Relaxed surfaces of CaNi5Si2 (I4/mmm)

Miller indices refer to the conventional cell with roughly a = 3.9 Å, c = 13.4 Å. A slab's termination, or an adsorbate's site, needn't be the most stable one. Unless it was free, the lattice is the bulk crystal's, which may come from another functional.

A (001) slab (2 Ca, 10 Ni and 4 Si atoms), relaxed in r2SCAN with the first 6 atoms held:
16
Lattice="3.8449 0 0 0 3.8449 0 0 0 26.3801" pbc="T T F"
Ni 0 0 12.175
Ca 1.922 1.922 12.175
Ni 1.922 0 14.205
Ni 0 1.922 14.205
Si 0 0 15.493
Si 1.922 1.922 15.552
Ni 1.922 0 7.519
Ni 0 1.922 7.519
Si 0 0 8.804
Si 1.922 1.922 8.765
Ni 1.922 0 10.159
Ni 0 1.922 10.159
Ni 1.922 0 16.862
Ni 0 1.922 16.862
Ni 1.922 1.922 18.326
Ca 0 0 19.233

A (101) slab (6 Ca, 30 Ni and 12 Si atoms), relaxed in r2SCAN:
48
Lattice="7.226 0 0 2.0458 7.4127 0 0 0 26.1067" pbc="T T F"
Ni 2.331 5.34 7.434
Ni 2.717 3.186 8.217
Ni 3.77 6.991 8.211
Si 3.346 1.072 8.437
Si 4.346 4.784 8.388
Ca 6.308 0.261 8.875
Ca 7.324 3.954 8.86
Ni 4.874 2.651 9.174
Ni 5.904 6.342 9.162
Ni 1.449 1.596 9.943
Ni 2.456 5.306 9.925
Si 3.116 3.123 10.424
Si 4.152 6.84 10.414
Ni 3.932 0.91 10.723
Ni 4.93 4.624 10.694
Ni 6.376 2.235 11.046
Ni 7.384 5.933 11.063
Ni 1.324 3.616 11.716
Ni 2.351 7.335 11.708
Si 2.096 1.416 12.14
Si 3.108 5.125 12.126
Ni 3.806 2.943 12.592
Ni 4.827 6.64 12.584
Ca 5.18 0.565 13.053
Ca 6.203 4.271 13.053
Ni 7.579 1.902 13.523
Ni 8.6 5.599 13.515
Si 2.072 3.417 13.981
Si 3.085 7.126 13.967
Ni 2.83 1.207 14.399
Ni 3.856 4.926 14.39
Ni 5.023 2.609 15.044
Ni 6.03 6.307 15.061
Ni 6.429 0.219 15.384
Ni 7.476 3.918 15.412
Si 1.028 1.702 15.692
Si 2.064 5.419 15.682
Ni 2.724 3.236 16.181
Ni 3.731 6.946 16.163
Ni 6.502 2.2 16.945
Ni 7.532 5.891 16.933
Ca 4.053 0.868 17.232
Ca 5.082 4.588 17.246
Si 7.015 0.058 17.67
Si 8.06 3.758 17.718
Ni 1.41 1.551 17.896
Ni 2.463 5.356 17.89
Ni 2.849 3.202 18.673

A (100) slab (6 Ca, 30 Ni and 12 Si atoms), relaxed in r2SCAN:
48
Lattice="3.8449 0 0 0 13.3901 0 0 0 24.6323" pbc="T T F"
Ca 0 0 7.046
Si 0 3.459 7.37
Si 0 9.931 7.37
Ni 1.922 4.693 7.609
Ni 1.922 8.698 7.609
Ni 1.922 2.163 7.702
Ni 0 6.695 7.715
Ni 1.922 11.227 7.702
Ni 1.922 0 9.04
Ni 0 2.038 9.326
Ni 0 11.352 9.326
Ni 0 4.706 9.416
Ni 0 8.684 9.416
Si 1.922 3.416 9.521
Si 1.922 9.975 9.521
Ca 1.922 6.695 9.55
Ca 0 0 11.146
Si 0 3.389 11.309
Si 0 10.001 11.309
Ni 1.922 2.047 11.37
Ni 1.922 11.343 11.37
Ni 1.922 4.699 11.454
Ni 0 6.695 11.509
Ni 1.922 8.691 11.454
Ni 1.922 0 13.124
Ni 0 1.996 13.179
Ni 0 11.394 13.179
Si 1.922 3.306 13.323
Ni 0 4.648 13.262
Ni 0 8.742 13.262
Si 1.922 10.084 13.323
Ca 1.922 6.695 13.486
Ca 0 0 15.082
Si 0 3.279 15.111
Si 0 10.111 15.111
Ni 1.922 1.989 15.217
Ni 1.922 11.401 15.217
Ni 1.922 4.657 15.306
Ni 1.922 8.733 15.306
Ni 0 6.695 15.593
Ni 1.922 0 16.917
Ni 0 4.532 16.93
Ni 0 8.858 16.93
Ni 0 2.003 17.023
Ni 0 11.388 17.023
Si 1.922 3.236 17.262
Si 1.922 10.154 17.262
Ca 1.922 6.695 17.586

A (102) slab (7 Ca, 35 Ni and 14 Si atoms), relaxed in r2SCAN:
56
Lattice="3.8449 0 0 0 15.4411 0 0 0 26.3348" pbc="T T F"
Ni 1.922 2.609 7.566
Ca 1.922 6.7 7.846
Ni 1.922 9.533 7.791
Si 0 3.818 8.18
Si 0 10.626 8.221
Ni 1.922 0.254 8.42
Ni 0 1.482 8.649
Ni 1.922 4.363 9.171
Ni 1.922 11.574 9.157
Ni 0 8.417 9.276
Ca 0 13.667 9.265
Si 1.922 2.06 9.776
Ni 0 5.868 9.802
Si 1.922 9.545 10.006
Ni 0 3.177 10.565
Ni 0 10.784 10.59
Ni 1.922 15.182 10.849
Ni 1.922 7.46 10.86
Si 0 0.958 11.204
Ni 1.922 12.682 11.329
Si 0 8.62 11.602
Ca 1.922 4.89 11.672
Ni 1.922 2.086 12.034
Ni 1.922 9.8 12.271
Ni 0 14.309 12.335
Ni 0 6.587 12.749
Si 1.922 0.015 13.102
Ni 0 3.891 13.167
Si 1.922 7.767 13.233
Ca 0 11.612 13.167
Ni 0 1.195 13.586
Ni 0 8.914 13.999
Ni 1.922 13.423 14.063
Ni 1.922 5.696 14.301
Ca 1.922 2.892 14.663
Si 0 14.603 14.733
Ni 1.922 10.541 15.005
Si 0 6.824 15.131
Ni 1.922 0.322 15.475
Ni 1.922 8.042 15.486
Ni 0 12.44 15.745
Ni 0 4.605 15.77
Si 1.922 13.678 16.328
Ni 0 1.914 16.533
Si 1.922 5.722 16.559
Ca 0 9.556 17.07
Ni 0 14.807 17.059
Ni 1.922 3.418 17.163
Ni 1.922 11.65 17.177
Ni 0 6.3 17.686
Ni 1.922 7.528 17.915
Si 0 12.597 18.114
Si 0 3.964 18.155
Ca 1.922 1.082 18.488
Ni 1.922 13.69 18.544
Ni 1.922 5.173 18.769
